Relaxed structures from a DFT study of these cases:
- a 2-atom Ag cluster on α-cristobalite SiO2(101) with 4.9 F per nm²
- a single Ag adatom on α-cristobalite SiO2(101) with 4.9 F per nm²
- a 3-atom Ag cluster on α-cristobalite SiO2(101) with 4.9 F per nm²
- a 4-atom Ag cluster on α-cristobalite SiO2(101) with 4.9 F per nm²
- a 5-atom Ag cluster on α-cristobalite SiO2(101) with 4.9 F per nm²
- a 6-atom Ag cluster on α-cristobalite SiO2(101) with 4.9 F per nm²

They can include metastable forms and reference structures, such as a clean host or a free molecule. Learned potentials proposed many of the starting structures, and made any amorphous part.

A slab (Ag3F8H8O56Si32, net moment 1 μB), relaxed in r2SCAN+rVV10 with the first 40 atoms held:
107
Lattice="12.8567 0 0 -2.0524 12.6918 0 0 0 26.7" pbc="T T F"
H 7.08 2.814 2
H 3.353 5.987 2
H -0.375 9.16 2
H 8.755 12.333 2
H 1.73 0.184 2.474
H 10.859 3.357 2.474
H 7.132 6.53 2.474
H 3.405 9.703 2.474
O 5.86 1.102 3.332
O 2.133 4.275 3.332
O 11.262 7.448 3.332
O 7.535 10.621 3.332
Si 6.589 2.542 3.355
Si 2.862 5.715 3.355
Si -0.866 8.888 3.355
Si 8.264 12.061 3.355
Si 2.254 0.294 3.843
O 9.267 0.518 3.774
Si 11.383 3.467 3.843
O 5.539 3.691 3.774
Si 7.656 6.64 3.843
O 1.812 6.864 3.774
Si 3.929 9.813 3.843
O 10.941 10.037 3.774
O 0 2.816 3.898
O 9.129 5.989 3.898
O 5.402 9.162 3.898
O 1.675 12.335 3.898
Si 5.232 0.017 4.345
O 2.383 1.84 4.29
Si 1.505 3.19 4.345
O 11.512 5.013 4.29
Si 10.634 6.363 4.345
O 7.785 8.186 4.29
Si 6.907 9.536 4.345
O 4.058 11.359 4.29
O 7.806 2.578 4.414
O 4.078 5.75 4.414
O 0.351 8.923 4.414
O 9.48 12.096 4.414
Si 9.103 1.718 4.846
Si 5.377 4.891 4.847
Si 1.65 8.065 4.844
Si 10.778 11.237 4.846
O 10.408 2.674 4.867
O 6.681 5.846 4.865
O 2.953 9.02 4.867
O -0.775 12.192 4.866
O 5.256 0.647 5.833
O 1.538 3.816 5.835
O 10.663 6.993 5.833
O 6.942 10.177 5.828
O 8.9 1.123 6.33
O 5.174 4.303 6.333
O 1.457 7.472 6.335
O 10.576 10.642 6.332
Si 4.698 0.379 7.324
O 0.242 2.108 7.329
Si 0.99 3.538 7.325
O 9.382 5.276 7.326
Si 10.105 6.719 7.321
O 5.65 8.445 7.275
Si 6.379 9.888 7.312
O 1.895 11.639 7.321
O 3.656 1.54 7.731
O -0.063 4.701 7.723
O 9.06 7.872 7.735
O 5.327 11.039 7.726
Si 9.51 1.271 7.821
Si 5.789 4.451 7.824
Si 2.078 7.645 7.817
Si -1.675 10.795 7.824
O 10.982 0.613 7.883
O 7.262 3.792 7.879
O 3.543 6.987 7.911
O -0.206 10.131 7.896
O 9.658 2.824 8.239
O 5.94 6.007 8.234
O 2.198 9.193 8.239
O -1.526 12.349 8.238
Si 12.487 0.989 8.313
Si 8.766 4.16 8.312
Si 5.065 7.351 8.307
Si 1.298 10.525 8.319
O 5.918 0.407 8.38
O 2.198 3.596 8.391
O 11.329 6.766 8.378
O 7.588 9.926 8.38
O 8.526 0.491 8.827
Si 3.502 2.739 8.81
O 4.816 3.661 8.828
Si -0.231 5.909 8.77
O 1.088 6.846 8.828
Si 8.892 9.08 8.797
O 10.194 10.023 8.833
Si 5.167 12.244 8.791
F 5.165 7.983 9.741
F 12.515 1.554 9.779
F 8.806 4.726 9.777
F 1.332 11.09 9.783
F 3.28 2.124 10.231
F -0.392 5.342 10.228
F 8.685 8.49 10.233
F 4.96 11.654 10.226
Ag 2.314 6.254 10.958
Ag 4.519 5.255 11.9
Ag 3.498 7.759 12.709

A slab (Ag3F8H8O56Si32, net moment 1 μB), relaxed in r2SCAN+rVV10 with the first 40 atoms held:
107
Lattice="12.8567 0 0 -2.0524 12.6918 0 0 0 26.7" pbc="T T F"
H 7.08 2.814 2
H 3.353 5.987 2
H -0.375 9.16 2
H 8.755 12.333 2
H 1.73 0.184 2.474
H 10.859 3.357 2.474
H 7.132 6.53 2.474
H 3.405 9.703 2.474
O 5.86 1.102 3.332
O 2.133 4.275 3.332
O 11.262 7.448 3.332
O 7.535 10.621 3.332
Si 6.589 2.542 3.355
Si 2.862 5.715 3.355
Si -0.866 8.888 3.355
Si 8.264 12.061 3.355
Si 2.254 0.294 3.843
O 9.267 0.518 3.774
Si 11.383 3.467 3.843
O 5.539 3.691 3.774
Si 7.656 6.64 3.843
O 1.812 6.864 3.774
Si 3.929 9.813 3.843
O 10.941 10.037 3.774
O 0 2.816 3.898
O 9.129 5.989 3.898
O 5.402 9.162 3.898
O 1.675 12.335 3.898
Si 5.232 0.017 4.345
O 2.383 1.84 4.29
Si 1.505 3.19 4.345
O 11.512 5.013 4.29
Si 10.634 6.363 4.345
O 7.785 8.186 4.29
Si 6.907 9.536 4.345
O 4.058 11.359 4.29
O 7.806 2.578 4.414
O 4.078 5.75 4.414
O 0.351 8.923 4.414
O 9.48 12.096 4.414
Si 9.104 1.719 4.847
Si 5.377 4.892 4.846
Si 1.649 8.065 4.846
Si 10.778 11.238 4.845
O 10.409 2.672 4.865
O 6.68 5.847 4.865
O 2.953 9.02 4.865
O -0.775 12.193 4.865
O 5.265 0.642 5.837
O 1.533 3.818 5.834
O 10.663 6.995 5.832
O 6.94 10.164 5.832
O 8.898 1.13 6.333
O 5.177 4.302 6.335
O 1.444 7.473 6.332
O 10.576 10.643 6.33
Si 4.703 0.358 7.32
O 0.225 2.106 7.31
Si 0.959 3.543 7.316
O 9.368 5.266 7.293
Si 10.097 6.709 7.316
O 5.618 8.457 7.303
Si 6.367 9.89 7.314
O 1.889 11.625 7.302
O 3.659 1.524 7.727
O -0.078 4.704 7.727
O 9.049 7.865 7.726
O 5.32 11.051 7.705
Si 9.499 1.275 7.828
Si 5.787 4.464 7.826
Si 2.044 7.626 7.826
Si -1.685 10.794 7.825
O 10.972 0.617 7.895
O 7.254 3.808 7.901
O 3.513 6.964 7.901
O -0.215 10.133 7.909
O 9.647 2.828 8.25
O 5.918 6.017 8.243
O 2.188 9.18 8.244
O -1.537 12.349 8.239
Si 12.479 0.992 8.307
Si 8.766 4.172 8.319
Si 5.022 7.349 8.308
Si 1.296 10.515 8.308
O 5.897 0.383 8.405
O 2.172 3.574 8.385
O 11.306 6.753 8.385
O 7.572 9.916 8.386
O 8.525 0.473 8.824
Si 3.492 2.745 8.762
O 4.782 3.692 8.826
Si -0.245 5.907 8.794
O 1.055 6.852 8.832
Si 8.882 9.07 8.791
O 10.178 10.021 8.827
Si 5.165 12.233 8.8
F 12.532 1.565 9.77
F 8.851 4.809 9.754
F 5.065 7.928 9.768
F 1.349 11.105 9.766
F 3.288 2.15 10.218
F -0.444 5.309 10.228
F 8.682 8.479 10.227
F 4.972 11.583 10.211
Ag 7.799 2.298 11.478
Ag 5.3 1.548 11.558
Ag 6.796 0.499 13.388

A slab (Ag3F8H8O56Si32, net moment 1 μB), relaxed in PBEsol with the first 40 atoms held:
107
Lattice="12.8567 0 0 -2.0524 12.6918 0 0 0 26.7" pbc="T T F"
H 7.08 2.814 2
H 3.353 5.987 2
H -0.375 9.16 2
H 8.755 12.333 2
H 1.73 0.184 2.474
H 10.859 3.357 2.474
H 7.132 6.53 2.474
H 3.405 9.703 2.474
O 5.86 1.102 3.332
O 2.133 4.275 3.332
O 11.262 7.448 3.332
O 7.535 10.621 3.332
Si 6.589 2.542 3.355
Si 2.862 5.715 3.355
Si -0.866 8.888 3.355
Si 8.264 12.061 3.355
Si 2.254 0.294 3.843
O 9.267 0.518 3.774
Si 11.383 3.467 3.843
O 5.539 3.691 3.774
Si 7.656 6.64 3.843
O 1.812 6.864 3.774
Si 3.929 9.813 3.843
O 10.941 10.037 3.774
O 0 2.816 3.898
O 9.129 5.989 3.898
O 5.402 9.162 3.898
O 1.675 12.335 3.898
Si 5.232 0.017 4.345
O 2.383 1.84 4.29
Si 1.505 3.19 4.345
O 11.512 5.013 4.29
Si 10.634 6.363 4.345
O 7.785 8.186 4.29
Si 6.907 9.536 4.345
O 4.058 11.359 4.29
O 7.806 2.578 4.414
O 4.078 5.75 4.414
O 0.351 8.923 4.414
O 9.48 12.096 4.414
Si 9.107 1.718 4.859
O 10.414 2.676 4.882
Si 5.379 4.891 4.858
O 6.686 5.849 4.882
Si 1.652 8.063 4.859
O 2.96 9.02 4.881
Si 10.783 11.238 4.858
O -0.768 12.195 4.881
O 5.262 0.64 5.845
O 1.53 3.811 5.846
O 10.665 6.985 5.847
O 6.936 10.154 5.849
O 8.903 1.131 6.355
O 5.175 4.303 6.354
O 1.444 7.478 6.355
O 10.589 10.652 6.357
Si 4.703 0.371 7.343
Si 0.973 3.551 7.346
O 9.353 5.276 7.346
Si 10.11 6.708 7.343
O 5.613 8.454 7.349
Si 6.364 9.888 7.341
O 1.906 11.624 7.347
O 0.22 2.116 7.362
O 3.654 1.538 7.746
O -0.074 4.72 7.743
O 9.051 7.872 7.742
O 5.326 11.061 7.744
O 10.978 0.605 7.935
Si 9.51 1.284 7.856
O 7.248 3.778 7.935
Si 5.779 4.456 7.855
O 3.517 6.941 7.93
Si 2.049 7.626 7.857
Si -1.66 10.815 7.857
O -0.197 10.134 7.953
O 9.666 2.838 8.289
O 5.939 6.012 8.284
O 2.218 9.18 8.284
O -1.514 12.366 8.292
O 5.914 0.426 8.419
Si 12.482 1.004 8.373
O 2.187 3.599 8.417
Si 8.756 4.168 8.361
O 11.309 6.765 8.428
Si 5.021 7.338 8.36
O 7.57 9.924 8.426
Si 1.317 10.517 8.371
Si 3.491 2.735 8.828
Si -0.236 5.907 8.842
Si 8.894 9.084 8.797
Si 5.167 12.258 8.828
O 8.523 0.515 8.877
O 4.793 3.688 8.878
O 1.07 6.852 8.879
O 10.188 10.039 8.862
F 12.51 1.569 9.845
F 8.793 4.745 9.831
F 5.061 7.905 9.834
F 1.393 11.106 9.834
F 3.284 2.14 10.271
F -0.451 5.282 10.269
F 8.718 8.495 10.268
F 4.966 11.66 10.27
Ag 10.82 8.984 11.678
Ag 0.498 8.618 12.014
Ag -0.816 10.964 12.809

A slab (Ag3F8H8O56Si32, net moment 1 μB), relaxed in rev-vdW-DF2 with the first 40 atoms held:
107
Lattice="12.8567 0 0 -2.0524 12.6918 0 0 0 26.7" pbc="T T F"
H 7.08 2.814 2
H 3.353 5.987 2
H -0.375 9.16 2
H 8.755 12.333 2
H 1.73 0.184 2.474
H 10.859 3.357 2.474
H 7.132 6.53 2.474
H 3.405 9.703 2.474
O 5.86 1.102 3.332
O 2.133 4.275 3.332
O 11.262 7.448 3.332
O 7.535 10.621 3.332
Si 6.589 2.542 3.355
Si 2.862 5.715 3.355
Si -0.866 8.888 3.355
Si 8.264 12.061 3.355
Si 2.254 0.294 3.843
O 9.267 0.518 3.774
Si 11.383 3.467 3.843
O 5.539 3.691 3.774
Si 7.656 6.64 3.843
O 1.812 6.864 3.774
Si 3.929 9.813 3.843
O 10.941 10.037 3.774
O 0 2.816 3.898
O 9.129 5.989 3.898
O 5.402 9.162 3.898
O 1.675 12.335 3.898
Si 5.232 0.017 4.345
O 2.383 1.84 4.29
Si 1.505 3.19 4.345
O 11.512 5.013 4.29
Si 10.634 6.363 4.345
O 7.785 8.186 4.29
Si 6.907 9.536 4.345
O 4.058 11.359 4.29
O 7.806 2.578 4.414
O 4.078 5.75 4.414
O 0.351 8.923 4.414
O 9.48 12.096 4.414
Si 9.105 1.715 4.865
O 10.415 2.675 4.893
Si 5.377 4.888 4.864
O 6.688 5.848 4.893
Si 1.65 8.06 4.864
O 2.962 9.019 4.892
Si 10.781 11.234 4.865
O -0.767 12.195 4.891
O 5.266 0.662 5.84
O 1.529 3.822 5.847
O 10.664 6.994 5.847
O 6.934 10.165 5.849
O 8.889 1.113 6.357
O 5.161 4.286 6.356
O 1.431 7.46 6.356
O 10.586 10.629 6.358
Si 4.678 0.367 7.324
O 0.195 2.106 7.329
Si 0.949 3.547 7.339
O 9.351 5.261 7.328
Si 10.088 6.711 7.337
O 5.609 8.432 7.318
Si 6.347 9.881 7.335
O 1.89 11.607 7.278
O 3.612 1.521 7.733
O -0.106 4.715 7.739
O 9.014 7.866 7.733
O 5.286 11.041 7.737
O 10.968 0.571 7.938
Si 9.498 1.256 7.862
O 7.243 3.748 7.932
Si 5.771 4.429 7.86
O 3.512 6.915 7.929
Si 2.045 7.609 7.858
Si -1.67 10.791 7.866
O -0.2 10.108 7.968
O 9.667 2.816 8.29
Si 8.756 4.15 8.349
O 5.939 5.989 8.288
Si 5.023 7.322 8.345
O 2.225 9.171 8.271
Si 1.324 10.513 8.335
O -1.508 12.353 8.276
O 5.875 0.409 8.422
Si 12.478 0.988 8.355
O 2.156 3.588 8.426
O 11.284 6.772 8.435
O 7.544 9.922 8.435
Si 3.46 2.715 8.829
Si -0.261 5.904 8.84
Si 8.865 9.07 8.812
Si 5.131 12.237 8.829
O 8.496 0.49 8.879
O 4.775 3.658 8.878
O 1.051 6.847 8.883
O 10.171 10.017 8.862
F 12.518 1.581 9.823
F 8.794 4.744 9.819
F 5.066 7.915 9.815
F 1.442 11.145 9.787
F 3.252 2.103 10.27
F -0.481 5.285 10.276
F 8.683 8.45 10.266
F 4.922 11.626 10.271
Ag 11.045 8.686 11.846
Ag 0.787 8.782 12.065
Ag -0.949 11.171 12.063

A slab (Ag3F8H8O56Si32, net moment 1 μB), relaxed in PBEsol with the first 40 atoms held:
107
Lattice="12.8567 0 0 -2.0524 12.6918 0 0 0 26.7" pbc="T T F"
H 7.08 2.814 2
H 3.353 5.987 2
H -0.375 9.16 2
H 8.755 12.333 2
H 1.73 0.184 2.474
H 10.859 3.357 2.474
H 7.132 6.53 2.474
H 3.405 9.703 2.474
O 5.86 1.102 3.332
O 2.133 4.275 3.332
O 11.262 7.448 3.332
O 7.535 10.621 3.332
Si 6.589 2.542 3.355
Si 2.862 5.715 3.355
Si -0.866 8.888 3.355
Si 8.264 12.061 3.355
Si 2.254 0.294 3.843
O 9.267 0.518 3.774
Si 11.383 3.467 3.843
O 5.539 3.691 3.774
Si 7.656 6.64 3.843
O 1.812 6.864 3.774
Si 3.929 9.813 3.843
O 10.941 10.037 3.774
O 0 2.816 3.898
O 9.129 5.989 3.898
O 5.402 9.162 3.898
O 1.675 12.335 3.898
Si 5.232 0.017 4.345
O 2.383 1.84 4.29
Si 1.505 3.19 4.345
O 11.512 5.013 4.29
Si 10.634 6.363 4.345
O 7.785 8.186 4.29
Si 6.907 9.536 4.345
O 4.058 11.359 4.29
O 7.806 2.578 4.414
O 4.078 5.75 4.414
O 0.351 8.923 4.414
O 9.48 12.096 4.414
Si 9.106 1.718 4.858
O 10.414 2.676 4.882
Si 5.38 4.89 4.859
O 6.687 5.848 4.881
Si 1.653 8.064 4.859
O 2.959 9.021 4.883
Si 10.781 11.237 4.858
O -0.769 12.194 4.882
O 5.256 0.638 5.846
O 1.54 3.809 5.847
O 10.663 6.99 5.844
O 6.943 10.172 5.839
O 8.903 1.129 6.353
O 5.175 4.306 6.355
O 1.455 7.477 6.362
O 10.576 10.65 6.354
Si 4.704 0.381 7.348
Si 0.999 3.541 7.349
Si 10.115 6.725 7.344
O 5.648 8.447 7.311
Si 6.385 9.891 7.334
O 0.24 2.112 7.372
O 9.387 5.281 7.371
O 1.896 11.638 7.366
O 3.659 1.55 7.747
O -0.055 4.715 7.739
O 5.33 11.048 7.746
O 9.065 7.885 7.755
O 10.986 0.603 7.917
Si 9.515 1.278 7.851
O 7.269 3.784 7.909
Si 5.794 4.455 7.853
O 3.545 6.976 7.944
Si 2.08 7.65 7.853
O -0.205 10.123 7.927
Si -1.673 10.803 7.854
O 9.678 2.831 8.284
O 5.955 6.011 8.278
O 2.209 9.198 8.293
O -1.508 12.357 8.284
O 5.925 0.424 8.411
Si 12.488 0.993 8.367
O 2.208 3.612 8.422
Si 8.77 4.164 8.364
O 11.345 6.794 8.403
Si 5.065 7.354 8.356
O 7.593 9.941 8.412
Si 1.295 10.528 8.374
Si 3.51 2.741 8.844
Si -0.226 5.912 8.807
Si 8.897 9.085 8.833
Si 5.172 12.249 8.827
O 8.533 0.502 8.872
O 4.827 3.67 8.877
O 1.1 6.851 8.891
O 10.199 10.037 8.88
F 12.508 1.548 9.844
F 8.798 4.719 9.841
F 5.152 7.971 9.806
F 1.318 11.084 9.849
F 3.285 2.12 10.272
F -0.419 5.337 10.266
F 8.686 8.492 10.275
F 4.96 11.657 10.269
Ag 2.172 6.433 11.155
Ag 4.259 5.311 12.178
Ag 3.268 7.758 13.093

A slab (Ag3F8H8O56Si32, net moment 1 μB), relaxed in rev-vdW-DF2 with the first 40 atoms held:
107
Lattice="12.8567 0 0 -2.0524 12.6918 0 0 0 26.7" pbc="T T F"
H 7.08 2.814 2
H 3.353 5.987 2
H -0.375 9.16 2
H 8.755 12.333 2
H 1.73 0.184 2.474
H 10.859 3.357 2.474
H 7.132 6.53 2.474
H 3.405 9.703 2.474
O 5.86 1.102 3.332
O 2.133 4.275 3.332
O 11.262 7.448 3.332
O 7.535 10.621 3.332
Si 6.589 2.542 3.355
Si 2.862 5.715 3.355
Si -0.866 8.888 3.355
Si 8.264 12.061 3.355
Si 2.254 0.294 3.843
O 9.267 0.518 3.774
Si 11.383 3.467 3.843
O 5.539 3.691 3.774
Si 7.656 6.64 3.843
O 1.812 6.864 3.774
Si 3.929 9.813 3.843
O 10.941 10.037 3.774
O 0 2.816 3.898
O 9.129 5.989 3.898
O 5.402 9.162 3.898
O 1.675 12.335 3.898
Si 5.232 0.017 4.345
O 2.383 1.84 4.29
Si 1.505 3.19 4.345
O 11.512 5.013 4.29
Si 10.634 6.363 4.345
O 7.785 8.186 4.29
Si 6.907 9.536 4.345
O 4.058 11.359 4.29
O 7.806 2.578 4.414
O 4.078 5.75 4.414
O 0.351 8.923 4.414
O 9.48 12.096 4.414
Si 9.105 1.715 4.864
O 10.415 2.675 4.892
Si 5.378 4.887 4.866
O 6.689 5.847 4.891
Si 1.651 8.061 4.864
O 2.961 9.02 4.893
Si 10.779 11.234 4.865
O -0.767 12.193 4.892
O 5.258 0.649 5.846
O 1.54 3.822 5.846
O 10.662 7.001 5.844
O 6.943 10.184 5.839
O 8.891 1.112 6.356
O 5.164 4.289 6.358
O 1.443 7.46 6.363
O 10.565 10.63 6.357
Si 4.685 0.376 7.341
O 0.231 2.095 7.338
Si 0.975 3.539 7.34
O 9.374 5.265 7.34
Si 10.093 6.721 7.337
O 5.639 8.432 7.28
Si 6.364 9.888 7.326
O 1.888 11.621 7.336
O 3.625 1.538 7.741
O -0.096 4.702 7.732
O 9.029 7.872 7.748
O 5.294 11.038 7.739
O 10.981 0.574 7.92
Si 9.508 1.255 7.857
O 7.261 3.753 7.914
Si 5.787 4.434 7.858
O 3.542 6.942 7.941
Si 2.074 7.621 7.855
O -0.208 10.091 7.931
Si -1.678 10.778 7.859
O 9.681 2.814 8.284
O 5.963 5.996 8.275
Si 5.066 7.339 8.337
O 2.218 9.176 8.29
O -1.503 12.338 8.282
O 5.896 0.42 8.423
Si 12.49 0.978 8.35
O 2.176 3.608 8.43
Si 8.768 4.149 8.35
O 11.315 6.787 8.412
O 7.564 9.937 8.42
Si 1.299 10.509 8.357
Si 3.48 2.729 8.844
Si -0.253 5.9 8.81
Si 8.869 9.073 8.836
Si 5.145 12.236 8.831
O 8.516 0.483 8.877
O 4.804 3.656 8.88
O 1.083 6.83 8.889
O 10.183 10.016 8.883
F 12.518 1.56 9.824
F 8.804 4.73 9.824
F 5.155 7.981 9.781
F 1.33 11.089 9.829
F 3.255 2.102 10.274
F -0.448 5.309 10.267
F 8.657 8.466 10.278
F 4.933 11.628 10.272
Ag 2.253 6.399 11.212
Ag 4.448 5.322 12.173
Ag 3.421 7.867 13.047

A slab (Ag4F8H8O56Si32), relaxed in r2SCAN+rVV10 with the first 40 atoms held:
108
Lattice="12.8567 0 0 -2.0524 12.6918 0 0 0 26.7" pbc="T T F"
H 7.08 2.814 2
H 3.353 5.987 2
H -0.375 9.16 2
H 8.755 12.333 2
H 1.73 0.184 2.474
H 10.859 3.357 2.474
H 7.132 6.53 2.474
H 3.405 9.703 2.474
O 5.86 1.102 3.332
O 2.133 4.275 3.332
O 11.262 7.448 3.332
O 7.535 10.621 3.332
Si 6.589 2.542 3.355
Si 2.862 5.715 3.355
Si -0.866 8.888 3.355
Si 8.264 12.061 3.355
Si 2.254 0.294 3.843
O 9.267 0.518 3.774
Si 11.383 3.467 3.843
O 5.539 3.691 3.774
Si 7.656 6.64 3.843
O 1.812 6.864 3.774
Si 3.929 9.813 3.843
O 10.941 10.037 3.774
O 0 2.816 3.898
O 9.129 5.989 3.898
O 5.402 9.162 3.898
O 1.675 12.335 3.898
Si 5.232 0.017 4.345
O 2.383 1.84 4.29
Si 1.505 3.19 4.345
O 11.512 5.013 4.29
Si 10.634 6.363 4.345
O 7.785 8.186 4.29
Si 6.907 9.536 4.345
O 4.058 11.359 4.29
O 7.806 2.578 4.414
O 4.078 5.75 4.414
O 0.351 8.923 4.414
O 9.48 12.096 4.414
Si 9.105 1.719 4.847
Si 5.376 4.892 4.847
Si 1.649 8.064 4.845
Si 10.778 11.237 4.845
O 10.409 2.673 4.866
O 6.68 5.848 4.865
O 2.953 9.02 4.866
O -0.774 12.191 4.867
O 5.254 0.644 5.835
O 1.536 3.823 5.832
O 10.669 7.003 5.829
O 6.936 10.162 5.835
O 8.92 1.131 6.34
O 5.175 4.301 6.333
O 1.444 7.469 6.33
O 10.568 10.636 6.326
Si 4.688 0.369 7.32
O 0.225 2.106 7.291
Si 0.966 3.544 7.315
O 9.349 5.279 7.263
Si 10.095 6.713 7.309
O 5.616 8.459 7.314
Si 6.372 9.885 7.32
O 1.89 11.628 7.314
O 3.65 1.531 7.734
O -0.082 4.7 7.722
O 9.051 7.873 7.722
O 5.33 11.051 7.721
Si 9.519 1.302 7.834
Si 5.772 4.462 7.829
Si 2.042 7.622 7.825
Si -1.681 10.788 7.816
O 10.984 0.642 7.945
O 7.242 3.803 7.904
O 3.511 6.959 7.903
O -0.213 10.121 7.889
O 9.638 2.855 8.248
O 5.92 6.017 8.239
O 2.192 9.177 8.236
O -1.526 12.344 8.217
Si 12.511 0.998 8.311
Si 8.75 4.196 8.301
Si 5.019 7.344 8.313
Si 1.292 10.507 8.307
O 5.902 0.397 8.384
O 2.166 3.574 8.391
O 11.295 6.738 8.387
O 7.579 9.92 8.39
O 8.521 0.501 8.827
Si 3.48 2.737 8.797
O 4.765 3.699 8.826
Si -0.249 5.899 8.793
O 1.047 6.852 8.828
Si 8.889 9.072 8.792
O 10.186 10.023 8.828
Si 5.157 12.251 8.783
F 8.828 4.86 9.725
F -0.215 1.57 9.77
F 5.061 7.921 9.775
F 1.329 11.078 9.771
F 3.281 2.149 10.237
F -0.445 5.304 10.229
F 8.688 8.477 10.227
F 4.998 11.662 10.231
Ag 8.482 1.42 11.248
Ag 6.154 2.762 11.531
Ag 10.851 2.431 12.013
Ag 8.51 3.686 12.461

A slab (Ag4F8H8O56Si32), relaxed in r2SCAN+rVV10 with the first 40 atoms held:
108
Lattice="12.8567 0 0 -2.0524 12.6918 0 0 0 26.7" pbc="T T F"
H 7.08 2.814 2
H 3.353 5.987 2
H -0.375 9.16 2
H 8.755 12.333 2
H 1.73 0.184 2.474
H 10.859 3.357 2.474
H 7.132 6.53 2.474
H 3.405 9.703 2.474
O 5.86 1.102 3.332
O 2.133 4.275 3.332
O 11.262 7.448 3.332
O 7.535 10.621 3.332
Si 6.589 2.542 3.355
Si 2.862 5.715 3.355
Si -0.866 8.888 3.355
Si 8.264 12.061 3.355
Si 2.254 0.294 3.843
O 9.267 0.518 3.774
Si 11.383 3.467 3.843
O 5.539 3.691 3.774
Si 7.656 6.64 3.843
O 1.812 6.864 3.774
Si 3.929 9.813 3.843
O 10.941 10.037 3.774
O 0 2.816 3.898
O 9.129 5.989 3.898
O 5.402 9.162 3.898
O 1.675 12.335 3.898
Si 5.232 0.017 4.345
O 2.383 1.84 4.29
Si 1.505 3.19 4.345
O 11.512 5.013 4.29
Si 10.634 6.363 4.345
O 7.785 8.186 4.29
Si 6.907 9.536 4.345
O 4.058 11.359 4.29
O 7.806 2.578 4.414
O 4.078 5.75 4.414
O 0.351 8.923 4.414
O 9.48 12.096 4.414
Si 9.104 1.719 4.847
Si 5.376 4.891 4.846
Si 1.649 8.064 4.845
Si 10.779 11.238 4.847
O 10.407 2.674 4.865
O 6.68 5.847 4.866
O 2.953 9.019 4.867
O -0.774 12.192 4.866
O 5.263 0.65 5.832
O 1.541 3.831 5.829
O 10.665 6.99 5.834
O 6.93 10.165 5.835
O 8.902 1.128 6.332
O 5.172 4.297 6.33
O 1.439 7.464 6.326
O 10.593 10.648 6.34
Si 4.692 0.375 7.316
O 0.217 2.113 7.266
Si 0.966 3.545 7.309
O 9.339 5.295 7.319
Si 10.1 6.719 7.32
O 5.618 8.461 7.318
Si 6.364 9.894 7.321
O 1.896 11.631 7.296
O 3.648 1.534 7.72
O -0.076 4.707 7.72
O 9.063 7.89 7.716
O 5.328 11.057 7.733
Si 9.5 1.292 7.828
Si 5.77 4.453 7.825
Si 2.048 7.619 7.816
Si -1.663 10.825 7.831
O 10.969 0.632 7.904
O 7.238 3.789 7.905
O 3.515 6.952 7.89
O -0.199 10.162 7.945
O 9.648 2.849 8.233
O 5.921 6.009 8.233
O 2.202 9.176 8.215
O -1.543 12.379 8.241
Si 12.476 1.028 8.301
Si 8.746 4.175 8.315
Si 5.021 7.338 8.309
Si 1.327 10.519 8.313
O 5.893 0.405 8.392
O 2.165 3.57 8.388
O 11.307 6.753 8.39
O 7.579 9.924 8.384
O 8.493 0.534 8.827
Si 3.479 2.731 8.793
O 4.774 3.686 8.829
Si -0.239 5.905 8.792
O 1.058 6.856 8.83
Si 8.885 9.084 8.784
O 10.196 10.03 8.833
Si 5.156 12.261 8.797
F 12.554 1.683 9.727
F 8.789 4.745 9.779
F 5.059 7.905 9.774
F 1.454 11.087 9.774
F 3.284 2.134 10.228
F -0.441 5.308 10.226
F 8.721 8.488 10.227
F 4.958 11.671 10.236
Ag 10.2 11.042 11.162
Ag 7.827 12.276 11.55
Ag -0.325 12.054 12.028
Ag 12.201 0.496 12.573
